Relaxed structures: VNi6Si

In VNi6Si, every V atom was replaced by Ti, Ga, Nb or Ta. Each began in the structure of VNi6Si, and the atoms and the lattice relaxed within its symmetry.

VNi6Si (P4/mmm), relaxed in PBEsol (Quantum ESPRESSO):
{"group": "P4/mmm", "cell": {"a": 3.489, "c": 6.949}, "sites": [["Ni", "1c", 0.5, 0.5, 0], ["Ni", "1d", 0.5, 0.5, 0.5], ["Ni", "4i", 0, 0.5, 0.2504], ["Si", "1b", 0, 0, 0.5], ["V", "1a", 0, 0, 0]]}

GaNi6Si (P4/mmm), spin-polarized, relaxed in PBEsol (Quantum ESPRESSO):
{"group": "P4/mmm", "cell": {"a": 3.496, "c": 6.986}, "sites": [["Ga", "1a", 0, 0, 0], ["Ni", "1c", 0.5, 0.5, 0], ["Ni", "1d", 0.5, 0.5, 0.5], ["Ni", "4i", 0, 0.5, 0.258], ["Si", "1b", 0, 0, 0.5]]}

NbNi6Si (P4/mmm), relaxed in r2SCAN (VASP):
{"group": "P4/mmm", "cell": {"a": 3.584, "c": 7.008}, "sites": [["Nb", "1a", 0, 0, 0], ["Ni", "1c", 0.5, 0.5, 0], ["Ni", "1d", 0.5, 0.5, 0.5], ["Ni", "4i", 0, 0.5, 0.2612], ["Si", "1b", 0, 0, 0.5]]}

TiNi6Si (P4/mmm), held on the lattice of VNi6Si, relaxed in PBEsol (Quantum ESPRESSO):
{"group": "P4/mmm", "cell": {"a": 3.489, "c": 6.949}, "sites": [["Ni", "1c", 0.5, 0.5, 0], ["Ni", "1d", 0.5, 0.5, 0.5], ["Ni", "4i", 0, 0.5, 0.2576], ["Si", "1b", 0, 0, 0.5], ["Ti", "1a", 0, 0, 0]]}

TiNi6Si (P4/mmm), held on the lattice of VNi6Si, relaxed in r2SCAN (VASP):
{"group": "P4/mmm", "cell": {"a": 3.501, "c": 6.957}, "sites": [["Ni", "1c", 0.5, 0.5, 0], ["Ni", "1d", 0.5, 0.5, 0.5], ["Ni", "4i", 0, 0.5, 0.259], ["Si", "1b", 0, 0, 0.5], ["Ti", "1a", 0, 0, 0]]}
